Relaxed structures from a DFT study of one V atom on free-standing pristine monolayer 1H-WSe2

They can include metastable forms and reference structures, such as a clean host or a free molecule. Learned potentials proposed many of the starting structures, and made any amorphous part.

A slab (Se54VW27, net moment 3 μB), relaxed in r2SCAN+rVV10:
82
Lattice="14.8463 8.5715 0 -14.8463 8.5715 0 0 0 17" pbc="T T F"
Se -6.577 3.801 6.114
Se -3.28 3.798 6.128
Se 3.318 3.798 6.127
Se -1.63 6.645 6.124
Se 1.668 6.645 6.123
Se -11.537 6.66 6.124
Se -8.236 6.659 6.112
Se -4.931 6.652 6.114
Se 4.969 6.652 6.113
Se 8.274 6.659 6.112
Se -9.887 9.517 6.123
Se -6.581 9.512 6.106
Se -3.279 9.511 6.106
Se 0.019 9.504 6.112
Se 3.317 9.511 6.106
Se 6.619 9.512 6.106
Se 9.925 9.517 6.124
Se -8.231 12.372 6.113
Se -4.929 12.371 6.106
Se -1.627 12.37 6.114
Se 1.665 12.37 6.114
Se 4.967 12.371 6.106
Se -3.272 15.232 6.124
Se 0.019 15.227 6.128
Se -1.605 0.955 6.196
Se 1.643 0.955 6.194
Se 0.019 3.769 6.194
W -3.302 1.913 7.807
W -8.232 4.751 7.776
W -4.933 4.752 7.789
W -1.658 4.758 7.807
W 1.696 4.759 7.806
W 4.971 4.752 7.788
W -9.879 7.608 7.788
W -6.582 7.609 7.775
W -3.284 7.613 7.778
W 0.019 7.607 7.788
W 3.322 7.613 7.778
W 6.62 7.609 7.775
W 9.917 7.608 7.788
W -11.507 10.484 7.806
W -8.222 10.466 7.778
W -4.93 10.465 7.771
W -1.631 10.462 7.776
W 1.669 10.462 7.775
W 4.968 10.465 7.771
W 8.26 10.465 7.779
W -6.577 13.323 7.775
W -3.283 13.316 7.778
W 0.019 13.318 7.789
W 3.321 13.315 7.778
W -1.624 16.15 7.807
W 1.661 16.151 7.807
W 0.02 1.894 7.894
Se -8.226 6.653 9.445
Se -4.936 6.663 9.446
Se 4.974 6.663 9.445
Se 8.263 6.653 9.445
Se -6.573 9.513 9.441
Se -3.284 9.517 9.441
Se 0.019 9.516 9.445
Se 3.322 9.517 9.441
Se 6.611 9.513 9.441
Se -8.219 12.371 9.445
Se -4.933 12.364 9.441
Se -1.634 12.36 9.446
Se 1.672 12.36 9.446
Se 4.97 12.364 9.441
Se 8.257 12.371 9.446
Se -3.301 3.81 9.479
Se 3.338 3.809 9.478
Se 0.019 3.915 9.537
Se -1.644 6.679 9.456
Se 1.682 6.679 9.456
Se -13.077 9.454 9.537
Se -9.851 9.511 9.456
Se 9.889 9.511 9.457
Se 13.116 9.455 9.536
Se -3.295 15.203 9.457
Se 0.019 15.203 9.479
Se 3.333 15.203 9.456
V 0.021 1.895 10.894

A slab (Se54VW27, net moment 3 μB), relaxed in r2SCAN+rVV10:
82
Lattice="14.8463 8.5715 0 -14.8463 8.5715 0 0 0 17" pbc="T T F"
Se 11.429 6.599 6.504
Se -4.979 6.718 6.636
Se -0.007 9.501 6.638
Se 3.328 9.473 6.636
Se 8.224 12.387 6.638
Se -1.678 1.112 6.661
Se -0.008 3.794 6.743
Se 6.579 3.799 6.711
Se -3.322 3.857 6.685
Se 1.652 6.631 6.68
Se 4.957 6.613 6.685
Se -8.279 6.688 6.68
Se -1.661 6.676 6.654
Se 8.253 6.668 6.679
Se -3.32 9.547 6.654
Se 6.607 9.495 6.654
Se -6.641 9.559 6.685
Se 9.912 9.563 6.67
Se 1.678 12.339 6.685
Se -4.946 12.386 6.679
Se -1.609 12.375 6.67
Se 4.95 12.368 6.654
Se 0.124 15.134 6.66
Se 3.281 15.24 6.744
Se 3.267 3.735 6.754
Se -9.979 9.535 6.754
Se 1.526 0.882 6.918
W 13.196 7.619 7.971
W -5.002 4.824 8.299
W 8.257 4.768 8.349
W -6.614 7.647 8.33
W -3.315 7.643 8.313
W -0.009 7.617 8.322
W 3.315 7.593 8.331
W 6.604 7.605 8.34
W 9.939 7.655 8.307
W 1.677 10.4 8.299
W -4.959 10.489 8.34
W -1.649 10.464 8.318
W 4.961 10.452 8.313
W 8.237 10.484 8.318
W 6.591 13.328 8.322
W -3.248 13.353 8.307
W -3.336 1.981 8.393
W 4.934 4.737 8.385
W -1.666 4.814 8.358
W 1.645 4.764 8.386
W -9.899 7.616 8.386
W -8.277 10.477 8.385
W 0.048 13.265 8.393
W 3.336 13.294 8.358
W 3.242 1.872 8.463
W -0.162 1.989 8.527
W 1.64 16.009 8.527
Se 11.756 6.788 9.887
Se -6.61 3.819 9.981
Se 6.613 3.818 10.038
Se -3.397 3.954 9.989
Se -8.223 6.652 10.008
Se -4.968 6.709 9.984
Se -1.673 6.721 10.001
Se 1.649 6.696 10.008
Se 4.959 6.661 10.018
Se 8.299 6.687 9.989
V 14.075 8.126 10.023
Se -6.599 9.536 10.018
Se -3.305 9.533 9.99
Se 0.002 9.51 9.981
Se 3.326 9.487 9.984
Se 6.603 9.516 9.99
Se 9.866 9.539 10.001
Se 1.725 12.225 9.989
Se -1.653 12.347 10
Se 4.984 12.335 10.001
Se -4.906 12.416 9.989
Se 3.28 3.81 10.08
Se -0.018 3.944 10.086
Se -9.908 9.508 10.08
Se 3.406 15.157 10.086
Se 1.523 0.88 10.172
Se -1.855 1.554 10.494
Se 0.418 14.759 10.496

A slab (Se54VW27, net moment 3 μB), relaxed in r2SCAN+rVV10:
82
Lattice="14.8463 8.5715 0 -14.8463 8.5715 0 0 0 17" pbc="T T F"
Se 10.972 7.023 6.153
Se 8.161 6.602 7.293
Se 6.599 9.546 7.349
Se 9.933 9.678 7.286
Se -1.635 12.396 7.295
Se 1.669 1.007 7.439
Se -1.54 1.052 7.404
Se 3.313 3.823 7.41
Se -6.594 3.859 7.368
Se -3.256 3.882 7.379
Se 0.046 3.878 7.407
Se -11.556 6.705 7.427
Se -8.251 6.677 7.407
Se -4.942 6.692 7.402
Se -1.631 6.697 7.406
Se 1.674 6.697 7.398
Se 4.939 6.67 7.369
Se -9.892 9.529 7.423
Se -6.612 9.495 7.418
Se -3.312 9.515 7.438
Se -0.001 9.536 7.408
Se 3.304 9.544 7.386
Se -8.252 12.349 7.398
Se -4.955 12.272 7.4
Se 1.671 12.385 7.39
Se 4.945 12.41 7.393
Se 0.018 15.229 7.378
W -2.44 14.88 7.836
W 9.909 7.642 8.757
W -3.257 1.968 9.015
W -4.937 4.787 9.047
W 6.612 7.623 9.004
W 4.964 10.491 9.04
W 8.272 10.501 8.998
W -6.573 13.307 9.026
W 3.324 1.931 9.095
W 0.059 2.027 9.113
W -8.241 4.77 9.058
W -1.613 4.806 9.075
W 1.685 4.815 9.08
W 4.963 4.781 9.056
W -9.885 7.626 9.087
W -6.604 7.605 9.085
W -3.287 7.615 9.084
W 0.025 7.633 9.071
W 3.326 7.645 9.056
W -13.19 7.673 9.11
W -4.993 10.417 9.118
W -8.241 10.462 9.089
W -1.644 10.486 9.089
W 1.66 10.493 9.064
W 0.015 13.272 9.065
W 3.293 13.351 9.07
V 13.53 8.003 9.196
W -3.332 12.958 9.176
Se -3.155 15.245 10.251
Se 8.372 6.713 10.576
Se 9.947 9.455 10.569
Se -3.294 3.839 10.709
Se 3.335 3.85 10.746
Se 6.613 3.837 10.714
Se -8.247 6.646 10.749
Se -4.941 6.655 10.743
Se -1.625 6.69 10.749
Se 1.692 6.713 10.741
Se 4.999 6.696 10.709
Se 0.015 9.524 10.736
Se 3.328 9.546 10.721
Se 6.644 9.525 10.674
Se 1.668 12.383 10.744
Se 4.959 12.383 10.72
Se 8.27 12.364 10.701
Se 1.679 1.002 10.775
Se -1.633 1.143 10.834
Se 0.044 3.911 10.773
Se -11.542 6.687 10.751
Se -9.886 9.53 10.761
Se -6.632 9.478 10.78
Se -3.289 9.503 10.758
Se -5.061 12.322 10.847
Se -1.577 12.314 10.826
Se 0.045 15.232 10.76

A slab (Se54VW27, net moment 3 μB), relaxed in r2SCAN+rVV10:
82
Lattice="14.8463 8.5715 0 -14.8463 8.5715 0 0 0 17" pbc="T T F"
Se -0.014 4.042 6.735
Se -11.377 6.582 6.748
Se -5.165 12.29 6.729
Se 1.839 12.303 6.741
Se -1.633 1.097 6.846
Se -6.543 3.813 6.836
Se 3.23 3.815 6.832
Se 6.486 3.787 6.829
Se -3.279 3.887 6.84
Se 8.179 6.636 6.837
Se 11.385 6.609 6.817
Se -8.197 6.655 6.83
Se -4.931 6.711 6.823
Se 4.922 6.658 6.821
Se -1.666 6.789 6.83
Se 1.643 6.752 6.832
Se -9.954 9.512 6.834
Se -6.66 9.503 6.833
Se 3.347 9.513 6.831
Se 6.633 9.504 6.836
Se 9.916 9.534 6.82
Se -3.318 9.607 6.836
Se -0.006 9.611 6.836
Se 5.056 12.341 6.825
Se 0.185 15.178 6.811
Se 1.533 0.931 6.926
Se -1.669 12.542 6.917
W 3.252 1.914 8.5
W -3.347 1.972 8.5
W -0.085 2.32 8.5
W 8.139 4.7 8.5
W -8.184 4.754 8.5
W -4.92 4.821 8.5
W 4.87 4.765 8.5
W -1.628 4.898 8.5
W 1.615 4.853 8.5
W -9.855 7.59 8.5
W -6.585 7.618 8.5
W 3.312 7.635 8.5
W 6.561 7.594 8.5
W -3.32 7.707 8.5
W -0.006 7.715 8.5
W 9.801 7.65 8.5
V 14.509 8.44 8.5
W -8.317 10.458 8.5
W -5.032 10.483 8.5
W 1.71 10.485 8.5
W 5.001 10.458 8.5
W 8.286 10.471 8.5
W -1.664 10.553 8.5
W -3.734 13.216 8.5
W 0.378 13.204 8.5
W 3.421 13.286 8.5
W -1.68 14.715 8.5
W 1.952 16.002 8.5
Se 1.533 0.931 10.074
Se -1.669 12.542 10.083
Se -1.633 1.097 10.154
Se -6.543 3.813 10.165
Se 3.23 3.815 10.168
Se 6.486 3.787 10.171
Se -3.279 3.886 10.16
Se 8.179 6.636 10.163
Se 11.385 6.609 10.182
Se -8.197 6.655 10.171
Se -4.931 6.711 10.178
Se 4.922 6.658 10.179
Se -1.667 6.79 10.17
Se 1.643 6.752 10.168
Se -9.954 9.512 10.166
Se -6.66 9.503 10.168
Se 3.347 9.513 10.17
Se 6.633 9.504 10.165
Se 9.916 9.534 10.18
Se -3.318 9.607 10.165
Se -0.006 9.611 10.165
Se 5.056 12.341 10.175
Se 0.185 15.178 10.189
Se -0.014 4.042 10.266
Se -11.377 6.582 10.253
Se -5.166 12.29 10.271
Se 1.839 12.303 10.26

A slab (Se54VW27, net moment 3 μB), relaxed in r2SCAN+rVV10:
82
Lattice="14.8463 8.5715 0 -14.8463 8.5715 0 0 0 17" pbc="T T F"
Se 12.669 9.816 6.198
Se -3.27 3.91 7.238
Se 9.818 9.435 7.237
Se 0.089 3.9 7.319
Se 8.224 6.611 7.332
Se -8.262 6.665 7.324
Se -4.951 6.681 7.305
Se -1.623 6.704 7.331
Se 4.942 6.656 7.342
Se -13.214 9.509 7.295
Se -9.913 9.532 7.35
Se -6.612 9.503 7.339
Se -3.303 9.522 7.342
Se 0.002 9.529 7.349
Se 3.304 9.531 7.339
Se 6.578 9.504 7.305
Se -8.26 12.362 7.35
Se 1.63 12.372 7.349
Se 4.937 12.379 7.324
Se 8.244 12.374 7.291
Se -3.335 15.105 7.326
Se -0.004 15.237 7.289
Se 3.298 15.228 7.33
Se 3.299 3.836 7.379
Se 1.676 6.71 7.35
Se -4.98 12.324 7.35
Se -1.68 12.352 7.38
V 14.021 9.041 7.811
W 11.563 10.459 8.72
W -4.931 4.759 8.943
W 8.252 10.449 8.943
W 3.293 1.908 9.031
W -1.603 4.776 8.964
W 4.96 4.764 9.026
W -9.909 7.613 9.001
W -6.603 7.594 8.991
W -3.307 7.617 8.989
W 0.022 7.639 9.019
W 3.318 7.643 9.019
W 6.591 7.612 8.989
W 9.902 7.561 8.965
W -4.969 10.435 9.019
W -8.249 10.459 9.014
W -1.654 10.45 9.026
W 1.657 10.469 9.014
W 4.961 10.478 8.992
W -6.612 13.291 9.02
W -0.011 13.319 9.031
W 3.292 13.33 9.002
W 6.601 13.322 8.976
W 1.669 16.159 9.008
W 0.285 2.187 9.111
W 1.674 4.853 9.055
W -3.372 13.252 9.055
W -1.741 15.788 9.113
Se 13.285 9.466 10.256
Se -3.266 3.704 10.521
Se 9.999 9.535 10.521
Se -4.943 6.623 10.644
Se -1.662 6.665 10.647
Se 8.237 6.665 10.648
Se 6.633 9.526 10.644
Se 8.28 12.354 10.611
Se 3.316 3.826 10.697
Se -8.249 6.641 10.655
Se 1.679 6.741 10.714
Se 4.967 6.678 10.682
Se -13.13 9.496 10.741
Se -9.896 9.518 10.678
Se -6.614 9.475 10.678
Se -3.309 9.489 10.682
Se 0.008 9.526 10.692
Se 3.328 9.546 10.678
Se -5.006 12.306 10.715
Se -1.663 12.342 10.697
Se -8.254 12.359 10.692
Se 1.651 12.364 10.679
Se 4.963 12.38 10.655
Se 0.052 15.169 10.749
Se 3.308 15.222 10.677
Se -0.002 3.98 10.802
Se -3.45 15.144 10.798

A slab (Se54VW27, net moment 3 μB), relaxed in r2SCAN+rVV10:
82
Lattice="14.8463 8.5715 0 -14.8463 8.5715 0 0 0 17" pbc="T T F"
V 13.195 7.627 6.107
Se 1.668 0.969 7.521
Se -1.651 1.076 7.461
Se -3.313 3.839 7.543
Se 0.012 3.839 7.543
Se 11.445 6.613 7.462
Se -11.521 6.67 7.543
Se 8.22 6.67 7.543
Se 9.876 9.54 7.521
Se -4.965 12.362 7.543
Se -1.651 12.362 7.521
Se 1.663 12.362 7.543
Se 0.099 15.185 7.462
Se -6.606 3.822 7.554
Se 3.304 3.822 7.554
Se 6.594 3.812 7.555
Se -8.243 6.672 7.558
Se -4.954 6.677 7.558
Se -1.651 6.676 7.554
Se 1.652 6.677 7.558
Se 4.942 6.672 7.558
Se -9.889 9.53 7.554
Se -6.603 9.523 7.558
Se -3.304 9.519 7.554
Se 0.003 9.519 7.554
Se 3.301 9.523 7.558
Se 6.588 9.53 7.554
Se 4.951 12.384 7.555
W 13.195 7.625 9.105
W 0.026 1.918 9.193
W 3.301 1.912 9.211
W -8.251 4.769 9.224
W -4.954 4.772 9.221
W -1.651 4.766 9.212
W 1.653 4.772 9.221
W 4.949 4.769 9.224
W 8.247 4.767 9.212
W -13.177 7.643 9.192
W -9.893 7.624 9.221
W -6.6 7.624 9.228
W -3.301 7.621 9.224
W -0.001 7.621 9.224
W 3.298 7.624 9.228
W 6.591 7.624 9.221
W 9.876 7.643 9.192
W -8.247 10.482 9.224
W -4.953 10.474 9.221
W -1.651 10.477 9.211
W 1.651 10.474 9.221
W 4.945 10.482 9.224
W 8.244 10.483 9.211
W 11.519 10.49 9.193
W -3.294 13.31 9.193
W -0.008 13.31 9.193
W 3.297 13.339 9.212
Se 11.572 6.686 10.805
Se 13.196 9.5 10.806
Se -0.027 15.258 10.805
Se 1.648 0.957 10.871
Se -6.601 3.811 10.886
Se -3.3 3.805 10.876
Se -0.002 3.805 10.876
Se 3.299 3.811 10.886
Se 6.604 3.818 10.887
Se -11.558 6.676 10.876
Se -8.251 6.671 10.893
Se -4.949 6.67 10.893
Se -1.651 6.664 10.887
Se 1.648 6.67 10.893
Se 4.949 6.671 10.893
Se 8.256 6.676 10.876
Se -9.902 9.531 10.885
Se -6.599 9.53 10.893
Se -3.297 9.529 10.885
Se -0.004 9.529 10.885
Se 3.298 9.53 10.893
Se 6.6 9.531 10.885
Se 9.897 9.529 10.871
Se -4.942 12.391 10.875
Se -1.651 12.386 10.871
Se 1.64 12.391 10.875
Se 4.941 12.39 10.887

A slab (Se54VW27, net moment 3 μB), relaxed in r2SCAN+rVV10:
82
Lattice="14.8463 8.5715 0 -14.8463 8.5715 0 0 0 17" pbc="T T F"
Se -11.5 6.638 5.804
Se 11.498 6.638 5.804
Se -0.001 15.27 5.764
Se -1.647 0.974 5.855
Se 1.645 0.975 5.855
Se -6.59 3.812 5.885
Se -3.297 3.802 5.904
Se -0.001 3.811 5.904
Se 3.295 3.802 5.903
Se 6.588 3.812 5.885
Se -8.228 6.664 5.875
Se -4.934 6.67 5.898
Se -1.646 6.669 5.911
Se 1.644 6.669 5.911
Se 4.932 6.67 5.898
Se 8.226 6.665 5.874
Se -9.899 9.533 5.873
Se -6.593 9.524 5.887
Se -3.284 9.537 5.898
Se -0.001 9.536 5.903
Se 3.282 9.537 5.898
Se 6.591 9.524 5.887
Se 9.897 9.533 5.873
Se -4.952 12.372 5.874
Se -1.604 12.419 5.893
Se 1.601 12.419 5.893
Se 4.951 12.372 5.874
W -1.671 16.153 7.437
W 1.669 16.153 7.437
W -8.248 4.761 7.542
W 8.246 4.761 7.542
W -9.899 7.617 7.519
W 9.897 7.617 7.519
W -11.55 10.447 7.547
W 11.548 10.447 7.548
W -8.25 10.476 7.548
W 8.248 10.476 7.548
W -3.296 13.351 7.522
W 3.294 13.351 7.522
W -0.001 13.501 7.546
W -0.001 1.893 7.551
W -4.947 4.761 7.563
W -1.648 4.754 7.573
W 1.646 4.754 7.573
W 4.945 4.761 7.562
W -6.595 7.62 7.553
W -3.294 7.631 7.569
W -0.001 7.631 7.575
W 3.292 7.631 7.569
W 6.593 7.62 7.553
W -4.945 10.482 7.553
W -1.638 10.507 7.56
W 1.636 10.507 7.56
W 4.943 10.482 7.553
Se -3.303 3.786 9.223
Se -0.001 3.795 9.234
Se 3.301 3.786 9.223
Se -8.262 6.667 9.204
Se -4.949 6.672 9.227
Se -1.651 6.67 9.237
Se 1.649 6.67 9.237
Se 4.947 6.672 9.227
Se 8.26 6.667 9.204
Se -13.222 9.476 9.245
Se -9.893 9.504 9.207
Se -6.597 9.528 9.216
Se 6.595 9.528 9.216
Se 9.891 9.504 9.207
Se 13.221 9.475 9.246
Se -3.29 9.553 9.227
Se -0.001 9.556 9.234
Se 3.288 9.553 9.227
Se -8.242 12.38 9.217
Se -4.936 12.395 9.203
Se 4.933 12.395 9.203
Se 8.24 12.38 9.217
Se -1.618 12.473 9.197
Se 1.616 12.473 9.198
Se -3.273 15.237 9.172
Se 3.27 15.237 9.172
V 0 16.064 9.396
Se -0.003 14.88 11.236

A slab (Se54VW27, net moment 3 μB), relaxed in r2SCAN+rVV10:
82
Lattice="14.8463 8.5715 0 -14.8463 8.5715 0 0 0 17" pbc="T T F"
Se -0.001 3.988 6.198
Se -11.399 6.58 6.202
Se -3.32 3.834 6.304
Se 8.246 6.649 6.346
Se -4.97 6.686 6.319
Se -1.682 6.749 6.286
Se 11.535 6.659 6.323
Se -0.011 9.534 6.309
Se 3.306 9.497 6.319
Se 6.61 9.483 6.323
Se 9.892 9.526 6.322
Se 13.125 9.505 6.258
Se -3.331 9.554 6.323
Se 5.003 12.314 6.286
Se -4.966 12.388 6.345
Se -1.654 12.372 6.322
Se 1.66 12.35 6.304
Se 8.251 12.367 6.309
Se -0.055 15.178 6.252
Se 6.563 3.79 6.389
Se 4.939 6.631 6.357
Se -8.24 6.673 6.353
Se 1.659 6.673 6.353
Se -6.636 9.534 6.357
Se 3.263 3.712 6.48
Se -10.002 9.543 6.48
Se 1.558 0.902 6.745
W -0.289 2.194 7.889
W -1.677 4.861 7.946
W 3.369 13.261 7.946
W 1.74 15.796 7.887
W -3.297 1.916 7.969
W -4.963 4.772 7.975
W 1.6 4.784 8.036
W 8.242 4.759 8.025
W -9.905 7.569 8.036
W -6.594 7.62 8.012
W -0.025 7.647 7.981
W 3.304 7.625 8.012
W 6.6 7.603 8.009
W 9.906 7.621 7.999
W -3.321 7.652 7.982
W 4.966 10.443 7.982
W -4.964 10.486 8.009
W -1.66 10.478 7.987
W 1.651 10.459 7.975
W 8.246 10.467 7.987
W -3.295 13.339 7.999
W 0.007 13.328 7.969
W 6.609 13.299 7.981
W -1.674 16.169 7.992
W 4.928 4.767 8.058
W -8.255 10.457 8.058
W 3.281 1.895 8.281
V 0.822 0.477 9.189
Se -3.303 3.844 9.621
Se 1.677 12.36 9.621
Se -1.637 0.946 9.705
Se 6.599 3.811 9.71
Se -0.092 3.908 9.68
Se -8.227 6.619 9.669
Se -4.945 6.664 9.659
Se -1.679 6.718 9.651
Se 1.62 6.712 9.669
Se 4.948 6.689 9.696
Se 8.258 6.673 9.677
Se 11.545 6.665 9.67
Se -6.581 9.512 9.696
Se -3.307 9.539 9.662
Se -0.006 9.538 9.651
Se 3.299 9.53 9.659
Se 6.608 9.511 9.662
Se 9.909 9.54 9.651
Se 4.977 12.332 9.651
Se -4.94 12.387 9.677
Se -1.633 12.381 9.652
Se 8.257 12.37 9.651
Se 3.333 15.113 9.676
Se 0.001 15.246 9.71
Se 3.267 3.918 9.763
Se -9.821 9.443 9.763
Se -12.673 9.825 10.802

A slab (Se54VW27, net moment 3 μB), relaxed in r2SCAN+rVV10:
82
Lattice="14.8463 8.5715 0 -14.8463 8.5715 0 0 0 17" pbc="T T F"
Se -0.01 4.019 6.704
Se 11.353 6.556 6.704
Se 3.474 15.128 6.704
Se -3.288 3.824 6.837
Se 3.269 3.824 6.836
Se 6.552 3.785 6.836
Se -8.192 6.635 6.83
Se 8.172 6.635 6.831
Se -4.936 6.664 6.827
Se -1.668 6.735 6.83
Se 1.648 6.735 6.83
Se 4.916 6.664 6.826
Se -9.902 9.493 6.836
Se -6.619 9.5 6.826
Se -3.321 9.54 6.827
Se 3.302 9.539 6.827
Se 6.599 9.5 6.827
Se 9.882 9.493 6.837
Se -0.01 9.562 6.837
Se -5.016 12.334 6.831
Se 4.997 12.334 6.831
Se -1.686 12.386 6.837
Se 1.666 12.386 6.837
Se 8.274 12.357 6.837
Se 1.642 0.95 6.886
Se 13.184 9.521 6.886
Se -0.01 15.231 6.887
W 3.324 1.921 8.499
W -0.01 2.356 8.499
W 8.193 4.733 8.5
W -4.932 4.767 8.5
W -1.631 4.838 8.5
W 1.611 4.837 8.5
W 4.912 4.767 8.5
W 12.793 7.388 8.5
W -9.854 7.551 8.5
W -6.575 7.605 8.5
W -3.316 7.65 8.5
W 3.297 7.65 8.5
W 6.555 7.605 8.5
W 9.834 7.551 8.5
W -0.01 7.667 8.5
V 14.836 8.568 8.499
W -8.264 10.445 8.5
W -4.985 10.449 8.5
W 4.965 10.449 8.5
W 8.244 10.445 8.5
W -1.681 10.491 8.5
W 1.661 10.491 8.5
W 11.502 10.492 8.5
W -3.392 13.315 8.501
W -0.01 13.289 8.5
W 3.372 13.315 8.5
W 6.633 13.304 8.5
W 2.033 15.959 8.499
Se 1.641 0.95 10.113
Se 13.185 9.521 10.113
Se -0.01 15.232 10.113
Se -3.288 3.824 10.163
Se 3.268 3.824 10.163
Se 6.552 3.785 10.164
Se -8.192 6.635 10.17
Se 8.172 6.635 10.17
Se -4.936 6.664 10.174
Se -1.668 6.735 10.17
Se 1.648 6.734 10.169
Se 4.916 6.663 10.174
Se -9.903 9.493 10.163
Se -6.619 9.5 10.174
Se -3.321 9.539 10.174
Se 3.301 9.539 10.174
Se 6.599 9.5 10.174
Se 9.882 9.493 10.164
Se -0.01 9.561 10.164
Se -5.017 12.334 10.17
Se 4.997 12.334 10.17
Se -1.686 12.386 10.164
Se 1.666 12.386 10.164
Se 8.274 12.357 10.164
Se -0.01 4.019 10.295
Se 11.353 6.557 10.296
Se 3.473 15.128 10.296

A slab (Se54VW27, net moment 3 μB), relaxed in r2SCAN+rVV10:
82
Lattice="14.8463 8.5715 0 -14.8463 8.5715 0 0 0 17" pbc="T T F"
Se 12.889 9.698 5.765
V 13.912 9.106 7.607
Se 1.594 0.953 7.754
Se -3.238 3.733 7.802
Se -0.016 3.784 7.828
Se 3.284 3.822 7.793
Se 6.599 3.813 7.783
Se -4.931 6.64 7.773
Se -1.646 6.644 7.796
Se -8.247 6.662 7.764
Se 1.642 6.653 7.796
Se 4.952 6.664 7.784
Se 8.266 6.669 7.796
Se 11.558 6.688 7.828
Se -9.918 9.535 7.777
Se -6.596 9.518 7.773
Se -3.299 9.517 7.784
Se -0.006 9.516 7.783
Se 3.302 9.519 7.773
Se 6.627 9.516 7.773
Se 9.991 9.504 7.802
Se -4.944 12.389 7.796
Se -1.671 12.383 7.793
Se 1.627 12.387 7.777
Se 4.95 12.376 7.764
Se 8.274 12.362 7.766
Se 3.284 15.243 7.766
Se -0.031 15.279 7.754
W -4.93 4.733 9.44
W -9.908 7.618 9.427
W -6.593 7.605 9.431
W -3.298 7.609 9.447
W 3.3 7.62 9.447
W 6.604 7.618 9.447
W -8.251 10.471 9.438
W -4.952 10.469 9.447
W 1.649 10.476 9.438
W 4.961 10.473 9.431
W 8.279 10.469 9.44
W 3.292 13.337 9.427
W 6.607 13.325 9.425
W 1.637 16.194 9.448
W 3.272 1.915 9.452
W -1.638 4.747 9.478
W 1.646 4.76 9.481
W 4.947 4.759 9.452
W 8.245 4.759 9.458
W -0.002 7.617 9.458
W 9.913 7.611 9.478
W 11.691 10.389 9.453
W -1.651 10.474 9.452
W -3.303 13.332 9.481
W -0.026 13.346 9.453
W -0.023 1.939 9.562
W 13.153 7.616 9.563
Se -3.292 3.746 11.106
Se 3.305 3.802 11.127
Se -4.947 6.643 11.102
Se -8.25 6.658 11.089
Se -1.658 6.67 11.126
Se 1.656 6.683 11.126
Se 4.951 6.669 11.113
Se 8.238 6.666 11.126
Se -13.182 9.507 11.145
Se -9.907 9.523 11.097
Se -6.605 9.506 11.102
Se -3.304 9.515 11.113
Se 0.005 9.528 11.115
Se 3.309 9.533 11.102
Se 6.616 9.528 11.102
Se 9.953 9.543 11.106
Se -8.252 12.369 11.115
Se -4.963 12.361 11.125
Se -1.643 12.374 11.127
Se 1.643 12.384 11.097
Se 4.951 12.381 11.089
Se 8.256 12.372 11.097
Se 0.019 15.228 11.146
Se 3.298 15.235 11.096
Se -0.003 3.863 11.196
Se 11.496 6.637 11.196
Se 13.223 9.505 11.235

A slab (Se54VW27, net moment 3 μB), relaxed in r2SCAN+rVV10:
82
Lattice="14.8463 8.5715 0 -14.8463 8.5715 0 0 0 17" pbc="T T F"
Se -1.647 0.952 5.888
Se 1.645 0.952 5.888
Se -6.604 3.814 5.872
Se -3.303 3.813 5.873
Se -0.001 3.799 5.89
Se 3.301 3.813 5.873
Se 6.601 3.814 5.872
Se -11.553 6.671 5.883
Se -8.253 6.671 5.875
Se -4.95 6.67 5.872
Se -1.649 6.66 5.88
Se 1.647 6.66 5.88
Se 4.947 6.67 5.872
Se 8.25 6.671 5.875
Se 11.551 6.671 5.883
Se -9.893 9.527 5.87
Se -6.594 9.527 5.871
Se -3.297 9.523 5.876
Se -0.001 9.52 5.88
Se 3.295 9.523 5.876
Se 6.592 9.527 5.871
Se 9.891 9.527 5.87
Se -4.943 12.385 5.878
Se -1.646 12.38 5.881
Se 1.644 12.38 5.881
Se 4.94 12.385 5.878
Se -0.001 15.242 5.897
W 3.311 1.911 7.529
W -8.251 4.766 7.539
W -4.954 4.767 7.538
W -1.654 4.756 7.549
W 1.652 4.756 7.549
W 4.952 4.767 7.538
W 8.249 4.766 7.539
W -9.898 7.625 7.543
W -6.599 7.622 7.538
W -3.3 7.618 7.542
W -0.001 7.616 7.546
W 3.298 7.619 7.542
W 6.597 7.622 7.538
W 9.896 7.625 7.543
W -8.243 10.479 7.537
W -4.947 10.477 7.54
W -1.651 10.473 7.546
W 1.649 10.473 7.546
W 4.945 10.477 7.54
W 8.24 10.479 7.537
W 11.533 10.482 7.529
W -3.295 13.335 7.548
W -0.001 13.32 7.55
W 3.293 13.335 7.548
W -0.001 1.901 7.563
W -13.191 7.625 7.559
W 13.188 7.625 7.559
Se -6.603 3.812 9.203
Se -3.312 3.81 9.209
Se -0.001 3.812 9.225
Se 3.309 3.81 9.209
Se 6.601 3.812 9.203
Se -11.538 6.666 9.221
Se -8.248 6.67 9.206
Se -4.952 6.669 9.206
Se -1.653 6.664 9.21
Se 1.651 6.664 9.21
Se 4.95 6.669 9.206
Se 8.245 6.67 9.206
Se 11.536 6.666 9.221
Se -13.192 9.524 9.249
Se -9.89 9.532 9.206
Se -6.597 9.526 9.205
Se -3.303 9.521 9.209
Se -0.001 9.519 9.211
Se 3.3 9.521 9.209
Se 6.595 9.526 9.205
Se 9.887 9.532 9.206
Se 13.19 9.524 9.249
Se -4.95 12.382 9.207
Se -1.654 12.371 9.217
Se 1.652 12.371 9.217
Se 4.948 12.382 9.207
Se -0.001 15.242 9.219
V 0 17.12 11.13
